Relaxed structures from a DFT study of Sn(acac)2 adsorbed on hydroxylated α-Al2O3(0001), with 15.3 bridging OH per nm²

They can include metastable forms and reference structures, such as a clean host or a free molecule. Learned potentials proposed many of the starting structures, and made any amorphous part.

The free adsorbate (C10H14O4Sn), relaxed in r2SCAN+rVV10:
29
C10H14O4Sn
Sn -1.588 -0.108 2.014
C 2.558 0.66 0.686
C 1.373 -0.183 1.054
O 0.469 0.436 1.716
C 1.336 -1.526 0.681
C 0.356 -2.445 1.097
C 0.49 -3.889 0.702
O -0.647 -2.156 1.811
H 2.999 1.071 1.597
H 2.216 1.506 0.086
H 3.314 0.104 0.136
H 2.165 -1.903 0.1
H 0.436 -4.512 1.595
H 1.412 -4.097 0.163
H -0.365 -4.158 0.077
C -1.242 -0.569 -2.369
C -1.363 0.186 -1.078
O -1.762 -0.521 -0.088
C -1.058 1.545 -1.039
C -1.277 2.383 0.07
C -0.988 3.853 -0.053
O -1.723 1.996 1.188
H -0.915 0.062 -3.193
H -2.207 -1.016 -2.611
H -0.534 -1.389 -2.232
H -0.705 2.002 -1.952
H -0.701 4.146 -1.061
H -1.866 4.419 0.261
H -0.183 4.106 0.641

A slab (Al49C10H35O88Sn), relaxed in r2SCAN+rVV10 with the first 35 atoms held:
183
Lattice="12.5758 0 0 -6.2879 10.891 0 0 0 31" pbc="T T F"
Al 0.001 0 5
Al 8.085 1.556 5
Al 3.594 3.112 5
Al -0.897 4.668 5
Al 7.187 6.224 5
Al 2.696 7.78 5
Al -1.796 9.335 5
O 11.002 0.59 5.137
O 1.299 1.069 5.137
O 3.871 1.453 5.137
O 6.511 2.146 5.137
O 9.383 2.625 5.137
O -0.621 3.009 5.137
O 2.019 3.702 5.137
O 4.892 4.181 5.137
O 7.464 4.565 5.137
O -2.472 5.258 5.137
O 0.401 5.737 5.137
O 2.972 6.121 5.137
O 5.612 6.814 5.137
O -4.091 7.293 5.137
O -1.519 7.677 5.137
O 1.121 8.369 5.137
O 3.994 8.848 5.137
O 6.565 9.233 5.137
O -3.37 9.925 5.137
O -0.498 10.404 5.137
O 2.074 10.789 5.137
Al 5.391 1.038 6.002
Al 0.899 2.594 6.002
Al 8.984 4.149 6.002
Al 4.492 5.705 6.002
Al 0.001 7.261 6.002
Al -4.49 8.817 6.002
Al 3.594 10.373 6.002
Al 2.696 0.519 6.28
Al 10.779 2.075 6.28
Al 6.289 3.631 6.281
Al 1.798 5.187 6.281
Al -2.694 6.742 6.282
Al 5.391 8.298 6.282
Al 0.899 9.854 6.28
O 4.275 0.064 7.279
O 6.788 0.557 7.278
O 9.597 0.933 7.279
O -0.217 1.622 7.279
O 2.296 2.115 7.275
O 5.105 2.488 7.277
O 7.871 3.179 7.278
O 10.383 3.672 7.278
O 0.614 4.045 7.278
O 3.378 4.733 7.279
O 5.892 5.226 7.28
O 8.7 5.601 7.281
O -1.114 6.29 7.282
O 1.4 6.782 7.279
O 4.21 7.156 7.28
O 6.971 7.844 7.282
O -3.092 8.341 7.283
O -0.282 8.712 7.279
O 2.48 9.4 7.28
O 4.992 9.894 7.277
O -4.773 10.267 7.281
Al 3.594 3.109 8.148
Al -1.792 9.336 8.148
Al -6.288 10.89 8.147
Al 8.084 1.557 8.151
Al -0.897 4.667 8.152
Al 7.189 6.222 8.155
Al 2.698 7.777 8.152
Al 5.39 1.04 8.612
Al 0.896 2.596 8.608
Al 8.981 4.15 8.612
Al 4.492 5.703 8.612
Al 0.001 7.262 8.612
Al -4.492 8.818 8.615
Al 3.589 10.373 8.612
O 8.36 0.12 9.463
O 11.186 0.475 9.466
O 1.106 0.965 9.457
O 3.861 1.663 9.457
O 6.704 2.042 9.452
O 9.2 2.521 9.467
O -0.622 3.233 9.464
O 2.205 3.591 9.461
O 4.706 4.071 9.465
O 7.466 4.788 9.47
O -2.287 5.145 9.47
O 0.214 5.632 9.467
O 2.974 6.344 9.465
O 5.797 6.698 9.473
O 8.3 7.188 9.469
O -1.52 7.899 9.464
O 1.307 8.258 9.467
O 3.811 8.744 9.468
O 6.563 9.453 9.462
O -3.186 9.818 9.486
O -0.691 10.295 9.466
Al 2.674 0.523 10.387
Al 10.782 2.073 10.381
Al 6.293 3.627 10.395
Al 1.799 5.185 10.383
Al -2.693 6.739 10.389
Al 5.393 8.295 10.39
Al 0.905 9.855 10.397
Al 12.554 0.013 10.715
Al 8.066 1.569 10.722
Al 3.576 3.129 10.715
Al -0.918 4.688 10.725
Al 7.167 6.242 10.73
Al 2.675 7.802 10.723
Al -1.804 9.342 10.713
O 5.122 2.66 11.526
O 6.909 0.455 11.553
H 4.869 0.619 11.573
O 9.615 1.092 11.555
O -0.416 1.543 11.623
O 2.443 2.003 11.583
H 0.341 2.156 11.626
O 7.671 3.088 11.642
O -2.043 3.553 11.613
O 0.625 4.208 11.567
O 3.173 4.655 11.623
O 6.042 5.11 11.612
H 3.927 5.271 11.624
O 8.71 5.771 11.574
O -1.32 6.209 11.63
O 1.548 6.666 11.607
O 4.215 7.323 11.574
O 6.767 7.766 11.63
O -2.937 8.23 11.609
O -0.269 8.88 11.573
O 2.269 9.318 11.629
O 5.152 9.777 11.624
O -4.769 10.456 11.579
O 4.115 -0.001 11.662
H 8.426 3.702 11.656
H -0.565 6.823 11.652
H 7.517 8.385 11.659
H 3.005 9.95 11.665
H -1.642 3.268 12.438
H 6.41 4.79 12.439
H 1.941 6.383 12.436
H -2.558 7.945 12.445
H 5.581 9.488 12.434
H 6.981 0.244 12.492
H 9.773 1.333 12.466
H 2.773 1.761 12.452
H 5.262 2.6 12.473
H 0.808 4.446 12.476
H 8.873 6.035 12.479
H 4.375 7.612 12.473
H -0.029 9.081 12.479
H -4.733 10.763 12.494
H 4.324 4.463 13.787
H 8.144 1.872 13.928
H -0.554 1.462 14.028
O 4.22 1.752 14.049
H 8.784 0.255 14.243
Sn -2.288 10.438 14.198
O 1.831 0.386 14.286
O -0.031 10.84 14.268
C 3.56 2.686 14.628
C 8.261 1.099 14.699
C 1.408 1.484 14.773
C 4.292 3.985 14.773
C -0.07 1.569 15.005
C 2.228 2.59 15.036
C 6.885 0.662 15.117
H 5.316 3.791 15.097
H 8.845 1.504 15.524
H -0.372 2.508 15.469
H 1.777 3.465 15.484
H 3.8 4.663 15.469
H -0.391 0.728 15.624
O 4.205 0.125 16.336
C 6.395 1.069 16.364
C 5.137 0.771 16.909
H 7.066 1.649 16.982
C 4.818 1.247 18.299
H 3.953 1.912 18.251
H 5.65 1.765 18.772
H 4.525 0.391 18.91

A slab (Al49C10H35O88Sn), relaxed in r2SCAN+rVV10 with the first 35 atoms held:
183
Lattice="12.5758 0 0 -6.2879 10.891 0 0 0 31" pbc="T T F"
Al 0.001 0 5
Al 8.085 1.556 5
Al 3.594 3.112 5
Al -0.897 4.668 5
Al 7.187 6.224 5
Al 2.696 7.78 5
Al -1.796 9.335 5
O 11.002 0.59 5.137
O 1.299 1.069 5.137
O 3.871 1.453 5.137
O 6.511 2.146 5.137
O 9.383 2.625 5.137
O -0.621 3.009 5.137
O 2.019 3.702 5.137
O 4.892 4.181 5.137
O 7.464 4.565 5.137
O -2.472 5.258 5.137
O 0.401 5.737 5.137
O 2.972 6.121 5.137
O 5.612 6.814 5.137
O -4.091 7.293 5.137
O -1.519 7.677 5.137
O 1.121 8.369 5.137
O 3.994 8.848 5.137
O 6.565 9.233 5.137
O -3.37 9.925 5.137
O -0.498 10.404 5.137
O 2.074 10.789 5.137
Al 5.391 1.038 6.002
Al 0.899 2.594 6.002
Al 8.984 4.149 6.002
Al 4.492 5.705 6.002
Al 0.001 7.261 6.002
Al -4.49 8.817 6.002
Al 3.594 10.373 6.002
Al 2.697 0.519 6.281
Al 10.78 2.074 6.281
Al 6.289 3.631 6.281
Al 1.797 5.186 6.28
Al -2.695 6.743 6.281
Al 5.391 8.298 6.281
Al 0.897 9.856 6.28
O 4.275 0.066 7.278
O 6.789 0.561 7.276
O 9.6 0.933 7.278
O -0.214 1.619 7.282
O 2.296 2.12 7.28
O 5.107 2.491 7.276
O 7.87 3.178 7.281
O 10.382 3.669 7.276
O 0.615 4.045 7.282
O 3.372 4.735 7.283
O 5.888 5.226 7.278
O 8.698 5.6 7.28
O -1.114 6.288 7.279
O 1.398 6.781 7.281
O 4.203 7.154 7.28
O 6.973 7.844 7.28
O -3.089 8.336 7.28
O -0.285 8.71 7.279
O 2.479 9.402 7.276
O 4.995 9.894 7.277
O -4.771 10.267 7.28
Al 3.597 3.112 8.147
Al -0.901 4.665 8.145
Al 2.693 7.784 8.144
Al 8.085 1.555 8.154
Al 7.184 6.221 8.152
Al -1.795 9.339 8.158
Al -6.282 10.886 8.152
Al 5.389 1.044 8.613
Al 0.899 2.591 8.614
Al 8.972 4.147 8.614
Al 4.487 5.705 8.615
Al -0.003 7.263 8.607
Al -4.486 8.812 8.614
Al 3.594 10.376 8.606
O 3.859 1.676 9.449
O 8.367 0.129 9.454
O 11.193 0.469 9.468
O 1.12 0.962 9.471
O 6.698 2.042 9.465
O 9.202 2.52 9.468
O -0.625 3.221 9.462
O 2.195 3.597 9.487
O 4.691 4.075 9.464
O 7.456 4.787 9.468
O -2.291 5.136 9.466
O 0.203 5.63 9.47
O 2.96 6.341 9.483
O 5.797 6.71 9.456
O 8.304 7.183 9.471
O -1.512 7.885 9.474
O 1.303 8.27 9.461
O 3.812 8.741 9.453
O 6.571 9.452 9.466
O -3.178 9.799 9.472
O -0.686 10.301 9.456
Al 2.712 0.507 10.385
Al 10.782 2.051 10.387
Al 6.284 3.628 10.421
Al 1.773 5.197 10.393
Al -2.688 6.734 10.392
Al 5.393 8.292 10.384
Al 0.901 9.888 10.382
Al 12.569 0.01 10.724
Al 8.072 1.589 10.728
Al 3.572 3.126 10.709
Al -0.942 4.643 10.708
Al 7.172 6.235 10.723
Al 2.682 7.817 10.702
Al -1.784 9.338 10.739
O 5.102 2.675 11.548
O 6.014 5.13 11.55
O 6.921 0.475 11.57
H 4.846 0.584 11.636
O 9.609 1.08 11.564
O -0.414 1.527 11.632
O 2.471 2 11.636
O 7.664 3.097 11.641
O 10.528 3.52 11.614
O 0.617 4.228 11.565
H 3.932 5.309 11.618
O 8.714 5.758 11.563
O 1.472 6.739 11.594
O 4.202 7.328 11.568
O 6.773 7.764 11.623
O -2.908 8.206 11.623
H 7.52 8.389 11.635
O -0.239 9.001 11.634
O 2.295 9.341 11.601
O 5.147 9.772 11.605
H 3.044 9.961 11.625
O -4.754 10.429 11.573
O -2.206 10.874 11.61
H 0.345 2.134 11.66
H 8.392 3.738 11.673
O 3.181 4.681 11.658
O -1.338 6.145 11.652
H -0.496 6.615 11.675
H 0.178 8.149 11.8
H 7.164 0.105 12.42
H 2.92 1.684 12.427
H -1.646 3.241 12.44
H 5.51 9.485 12.446
H 9.775 1.332 12.472
H 5.179 2.743 12.506
H 0.733 4.424 12.497
H 6.023 4.963 12.496
H 8.895 5.965 12.479
H 1.728 6.589 12.517
H 4.321 7.615 12.477
H -2.513 7.944 12.458
H -4.587 10.706 12.474
H 7.005 7.009 13.741
H 7.009 2.069 13.884
H 1.811 9.17 13.907
O 4.777 5.374 14.098
Sn 2.853 4.32 14.242
O 4.46 2.72 14.293
O 2.249 6.554 14.303
H 6.046 0.692 14.405
C 5.146 6.497 14.578
C 6.488 1.632 14.745
C 6.627 6.68 14.716
C 2.907 7.568 14.704
C 4.296 7.564 14.902
C 2.122 8.828 14.901
H 7.091 5.729 14.977
C 5.386 2.564 15.156
H 4.754 8.463 15.291
H 2.703 9.613 15.385
H 7.199 1.44 15.547
H 6.879 7.441 15.455
H 1.221 8.613 15.476
C 5.44 3.189 16.408
O 3.437 4.487 16.369
C 4.493 4.074 16.944
H 6.285 2.945 17.036
C 4.708 4.612 18.332
H 4.78 5.701 18.276
H 5.601 4.212 18.808
H 3.833 4.385 18.942

A slab (Al49C10H35O88Sn), relaxed in r2SCAN+rVV10 with the first 35 atoms held:
183
Lattice="12.5758 0 0 -6.2879 10.891 0 0 0 31" pbc="T T F"
Al 0.001 0 5
Al 8.085 1.556 5
Al 3.594 3.112 5
Al -0.897 4.668 5
Al 7.187 6.224 5
Al 2.696 7.78 5
Al -1.796 9.335 5
O 11.002 0.59 5.137
O 1.299 1.069 5.137
O 3.871 1.453 5.137
O 6.511 2.146 5.137
O 9.383 2.625 5.137
O -0.621 3.009 5.137
O 2.019 3.702 5.137
O 4.892 4.181 5.137
O 7.464 4.565 5.137
O -2.472 5.258 5.137
O 0.401 5.737 5.137
O 2.972 6.121 5.137
O 5.612 6.814 5.137
O -4.091 7.293 5.137
O -1.519 7.677 5.137
O 1.121 8.369 5.137
O 3.994 8.848 5.137
O 6.565 9.233 5.137
O -3.37 9.925 5.137
O -0.498 10.404 5.137
O 2.074 10.789 5.137
Al 5.391 1.038 6.002
Al 0.899 2.594 6.002
Al 8.984 4.149 6.002
Al 4.492 5.705 6.002
Al 0.001 7.261 6.002
Al -4.49 8.817 6.002
Al 3.594 10.373 6.002
Al 2.695 0.519 6.281
Al 10.78 2.074 6.281
Al 6.289 3.631 6.28
Al 1.797 5.187 6.28
Al -2.695 6.743 6.28
Al 5.39 8.299 6.283
Al 0.899 9.854 6.281
O 4.276 0.067 7.28
O 6.79 0.559 7.278
O 9.599 0.933 7.28
O -0.216 1.62 7.282
O 2.297 2.115 7.277
O 5.107 2.49 7.28
O 7.869 3.177 7.281
O 10.381 3.671 7.277
O 0.615 4.044 7.277
O 3.379 4.733 7.277
O 5.891 5.226 7.279
O 8.699 5.6 7.28
O -1.117 6.29 7.277
O 1.398 6.784 7.277
O 4.207 7.156 7.281
O 6.97 7.845 7.281
O -3.092 8.339 7.278
O -0.284 8.713 7.278
O 2.48 9.4 7.282
O 4.992 9.893 7.282
O -4.775 10.268 7.28
Al 3.594 3.112 8.144
Al -0.898 4.667 8.146
Al -1.797 9.336 8.15
Al 8.088 1.553 8.151
Al 7.187 6.223 8.152
Al 2.694 7.778 8.156
Al -6.286 10.889 8.155
Al 5.389 1.039 8.611
Al 0.898 2.592 8.613
Al 8.98 4.15 8.611
Al 4.49 5.709 8.61
Al -0.003 7.266 8.607
Al -4.495 8.819 8.614
Al 3.593 10.368 8.615
O 0.205 5.631 9.449
O 8.365 0.12 9.468
O 11.184 0.475 9.476
O 1.111 0.96 9.466
O 3.865 1.676 9.458
O 6.699 2.034 9.465
O 9.2 2.522 9.469
O -0.625 3.23 9.46
O 2.212 3.599 9.461
O 4.705 4.079 9.473
O 7.463 4.788 9.467
O -2.291 5.144 9.47
O 2.961 6.332 9.459
O 5.801 6.7 9.465
O 8.3 7.188 9.466
O -1.52 7.902 9.464
O 1.305 8.259 9.466
O 3.805 8.736 9.472
O 6.563 9.454 9.47
O -3.187 9.814 9.467
O -0.682 10.301 9.465
Al 2.696 0.517 10.398
Al 10.782 2.073 10.39
Al 6.295 3.629 10.389
Al 1.779 5.189 10.37
Al -2.694 6.742 10.383
Al 5.388 8.293 10.403
Al 0.901 9.851 10.386
Al 12.557 0.015 10.729
Al 8.065 1.577 10.721
Al 3.582 3.116 10.707
Al -0.918 4.684 10.715
Al 7.166 6.244 10.722
Al 2.675 7.788 10.735
Al -1.818 9.36 10.719
O 5.124 2.644 11.546
O 0.632 4.211 11.539
O 4.221 7.323 11.542
O 6.944 0.443 11.613
O 9.604 1.109 11.583
O -0.412 1.548 11.627
O 2.433 2.015 11.572
H 0.341 2.166 11.619
O 7.665 3.098 11.63
O -2.029 3.558 11.626
O 6.034 5.115 11.61
H 3.945 5.284 11.58
O 8.708 5.768 11.573
O -1.307 6.218 11.615
O 1.531 6.664 11.575
H -0.551 6.832 11.599
O 6.77 7.764 11.633
O -2.943 8.224 11.608
H 7.522 8.379 11.65
O -0.279 8.884 11.577
O 2.274 9.32 11.633
O 5.139 9.783 11.616
H 3.036 9.926 11.639
O -4.766 10.439 11.578
O -2.225 10.873 11.626
H 4.801 0.614 11.662
H 8.414 3.717 11.656
O 3.199 4.656 11.656
H 7.355 0.158 12.433
H -1.601 3.284 12.442
H 0.831 4.479 12.44
H 6.401 4.83 12.45
H -2.546 7.95 12.437
H 5.499 9.442 12.437
H 9.742 1.429 12.474
H 2.595 1.817 12.499
H 5.3 2.82 12.471
H 8.851 6.05 12.476
H 1.708 6.428 12.492
H 4.37 7.25 12.491
H -0.135 9.19 12.472
H -4.563 10.671 12.484
H 3.192 8.989 13.825
H -0.255 0.817 13.923
H -0.935 6.292 13.862
O 1.503 5.184 14.084
Sn 3.483 4.268 14.23
O 3.896 6.5 14.284
O 1.985 2.438 14.39
H 4.758 8.964 14.63
C 0.394 4.874 14.672
C 0.786 2.426 14.78
C 3.689 8.787 14.779
C 0.124 1.085 14.918
C -0.556 6.015 14.853
C 0.02 3.587 15.034
C 3.488 7.345 15.147
H 0.854 0.337 15.228
H -0.016 6.872 15.261
H -0.965 3.458 15.462
H -1.395 5.755 15.496
H 3.32 9.47 15.542
H 11.859 1.105 15.612
O 3.038 4.65 16.359
C 2.896 7.029 16.378
C 2.723 5.748 16.917
H 2.59 7.862 16.996
H 1.189 5.037 18.197
C 2.115 5.61 18.285
H 1.906 6.569 18.755
H 2.787 5.029 18.919

A slab (Al49C10H35O88Sn), relaxed in r2SCAN+rVV10 with the first 35 atoms held:
183
Lattice="12.5758 0 0 -6.2879 10.891 0 0 0 31" pbc="T T F"
Al 0.001 0 5
Al 8.085 1.556 5
Al 3.594 3.112 5
Al -0.897 4.668 5
Al 7.187 6.224 5
Al 2.696 7.78 5
Al -1.796 9.335 5
O 11.002 0.59 5.137
O 1.299 1.069 5.137
O 3.871 1.453 5.137
O 6.511 2.146 5.137
O 9.383 2.625 5.137
O -0.621 3.009 5.137
O 2.019 3.702 5.137
O 4.892 4.181 5.137
O 7.464 4.565 5.137
O -2.472 5.258 5.137
O 0.401 5.737 5.137
O 2.972 6.121 5.137
O 5.612 6.814 5.137
O -4.091 7.293 5.137
O -1.519 7.677 5.137
O 1.121 8.369 5.137
O 3.994 8.848 5.137
O 6.565 9.233 5.137
O -3.37 9.925 5.137
O -0.498 10.404 5.137
O 2.074 10.789 5.137
Al 5.391 1.038 6.002
Al 0.899 2.594 6.002
Al 8.984 4.149 6.002
Al 4.492 5.705 6.002
Al 0.001 7.261 6.002
Al -4.49 8.817 6.002
Al 3.594 10.373 6.002
Al 2.696 0.519 6.282
Al 10.78 2.074 6.281
Al 6.289 3.632 6.281
Al 1.798 5.187 6.281
Al -2.696 6.744 6.282
Al 5.392 8.298 6.282
Al 0.899 9.854 6.279
O 4.276 0.065 7.279
O 6.79 0.558 7.276
O 9.598 0.934 7.28
O -0.218 1.624 7.285
O 2.295 2.119 7.281
O 5.108 2.487 7.277
O 7.869 3.176 7.28
O 10.381 3.671 7.281
O 0.613 4.044 7.283
O 3.376 4.731 7.28
O 5.892 5.224 7.279
O 8.697 5.599 7.282
O -1.116 6.29 7.279
O 1.4 6.781 7.276
O 4.208 7.153 7.278
O 6.971 7.848 7.279
O -3.093 8.34 7.278
O -0.283 8.712 7.276
O 2.481 9.4 7.276
O 4.994 9.896 7.279
O -4.774 10.272 7.28
Al 8.083 1.554 8.145
Al 3.597 3.111 8.147
Al -0.901 4.67 8.146
Al 2.698 7.776 8.145
Al 0.004 0.001 8.155
Al 7.185 6.227 8.16
Al -1.796 9.334 8.152
Al 5.385 1.037 8.61
Al 0.895 2.6 8.616
Al 8.976 4.153 8.612
Al 4.498 5.7 8.615
Al -0.002 7.264 8.607
Al -4.493 8.819 8.615
Al 3.595 10.367 8.607
O 8.362 0.11 9.459
O 11.183 0.479 9.469
O 1.106 0.975 9.476
O 3.857 1.672 9.451
O 6.696 2.025 9.467
O 9.192 2.519 9.472
O -0.632 3.238 9.474
O 2.199 3.596 9.49
O 4.701 4.065 9.463
O 7.466 4.772 9.48
O -2.295 5.152 9.474
O 0.216 5.629 9.454
O 2.973 6.331 9.47
O 5.806 6.7 9.454
O 8.299 7.187 9.464
O -1.517 7.909 9.457
O 1.313 8.257 9.452
O 3.813 8.738 9.46
O 6.566 9.464 9.467
O -3.187 9.82 9.467
O -0.682 10.3 9.464
Al 2.691 0.519 10.391
Al 10.772 2.075 10.375
Al 6.293 3.617 10.42
Al 1.789 5.191 10.403
Al -2.692 6.775 10.397
Al 5.404 8.286 10.383
Al 0.9 9.833 10.376
Al 12.546 0.028 10.732
Al 8.052 1.536 10.708
Al 3.586 3.117 10.707
Al -0.914 4.708 10.705
Al 7.196 6.22 10.74
Al 2.687 7.787 10.712
Al -1.813 9.367 10.729
O 5.117 2.645 11.546
O 6.937 0.41 11.603
H 4.817 0.626 11.636
O 9.607 1.103 11.558
O -0.448 1.566 11.629
O 2.468 2.012 11.634
O 10.48 3.613 11.625
O 0.609 4.218 11.578
O 6.048 5.1 11.554
H 3.948 5.303 11.61
O 8.736 5.903 11.643
O -1.302 6.227 11.605
O 1.538 6.675 11.569
H -0.553 6.847 11.624
O 4.225 7.317 11.557
O 6.771 7.761 11.611
O -2.957 8.261 11.583
H 7.537 8.36 11.642
O -0.271 8.87 11.562
O 2.287 9.311 11.621
O 5.139 9.776 11.614
H 3.051 9.914 11.624
O -4.777 10.461 11.58
O -2.214 10.89 11.625
H 0.309 2.176 11.663
O 7.65 3.025 11.66
H 8.471 3.527 11.689
O 3.216 4.656 11.664
H 9.151 5.078 11.907
H 7.336 0.126 12.428
H 2.9 1.7 12.436
H -2.709 7.894 12.434
H 5.521 9.472 12.441
H 9.799 1.299 12.474
H 5.184 2.752 12.502
H -1.7 3.322 12.452
H 0.717 4.493 12.492
H 6.008 4.97 12.505
H 1.724 6.585 12.512
H 4.365 7.575 12.471
H -0.126 9.117 12.475
H -4.606 10.723 12.484
H 7.213 6.643 13.725
H 7.017 2.068 13.884
H 2.085 9.31 13.941
O 4.849 5.388 14.069
Sn 2.898 4.385 14.236
O 4.471 2.748 14.296
O 2.354 6.639 14.327
H 6.025 0.709 14.392
C 5.263 6.497 14.552
C 6.487 1.636 14.742
C 6.747 6.606 14.715
C 3.053 7.625 14.716
C 4.447 7.586 14.884
C 2.317 8.913 14.937
C 5.402 2.588 15.154
H 7.115 5.714 15.226
H 7.037 7.499 15.267
H 4.932 8.472 15.27
H 7.19 1.424 15.545
H 1.377 8.716 15.454
H 2.906 9.648 15.485
C 5.479 3.224 16.398
O 3.502 4.558 16.364
C 4.556 4.134 16.933
H 6.328 2.972 17.019
H 4.915 5.774 18.231
C 4.801 4.69 18.309
H 5.681 4.266 18.787
H 3.921 4.509 18.93

The free adsorbate (C10H14O4Sn), relaxed in r2SCAN+rVV10:
29
C10H14O4Sn
Sn -0.22 -1.957 -1.642
C 0.096 -0.798 2.613
C 0.607 -1.085 1.231
O -0.201 -1.754 0.497
C 1.87 -0.634 0.854
C 2.51 -0.962 -0.356
C 3.91 -0.476 -0.6
O 1.997 -1.663 -1.274
H -0.158 -1.741 3.101
H -0.828 -0.22 2.533
H 0.815 -0.254 3.221
H 2.427 -0.055 1.576
H 4.54 -1.32 -0.885
H 4.34 0.031 0.262
H 3.894 0.209 -1.451
C 0.092 2.433 -1.232
C -0.602 1.102 -1.21
O 0.026 0.169 -1.821
C -1.832 0.974 -0.568
C -2.639 -0.178 -0.605
C -3.985 -0.15 0.063
O -2.324 -1.26 -1.178
H -0.469 3.206 -0.711
H 0.252 2.734 -2.269
H 1.078 2.323 -0.774
H -2.227 1.849 -0.072
H -4.263 0.841 0.416
H -4.739 -0.523 -0.631
H -3.964 -0.841 0.91
